Relaxed surfaces of HfNCl (R-3m)

Miller indices refer to the conventional cell with roughly a = 3.6 Å, c = 28.6 Å. A slab's termination, or an adsorbate's site, needn't be the most stable one. Unless it was free, the lattice is the bulk crystal's, which may come from another functional.

A (0001) slab (4 Cl, 4 Hf and 4 N atoms), relaxed in r2SCAN+rVV10:
12
Lattice="3.5689 0 0 -1.7845 3.0908 0 0 0 30.5429" pbc="T T F"
Cl 0 0 7.557
Hf 0 2.061 9.36
N 1.784 1.03 9.805
N 0 2.061 11.516
Hf 1.784 1.03 11.961
Cl 0 0 13.76
Cl 0 2.061 16.783
Hf 1.784 1.03 18.582
N 0 0 19.027
N 1.784 1.03 20.738
Hf 0 0 21.183
Cl 0 2.061 22.986

A (0001) slab (6 Cl, 6 Hf and 6 N atoms), relaxed in r2SCAN+rVV10 with the first 6 atoms held:
18
Lattice="3.5689 0 0 -1.7845 3.0908 0 0 0 39.8779" pbc="T T F"
Cl 0 2.061 16.835
Hf 1.784 1.03 18.639
N 0 0 19.084
N 1.784 1.03 20.794
Hf 0 0 21.239
Cl 0 2.061 23.043
Cl 0 0 7.595
Hf 0 2.061 9.398
N 1.784 1.03 9.844
N 0 2.061 11.555
Hf 1.784 1.03 12
Cl 0 0 13.804
Cl 1.784 1.03 26.074
Hf 0 0 27.878
N 0 2.061 28.323
N 0 0 30.034
Hf 0 2.061 30.479
Cl 1.784 1.03 32.283
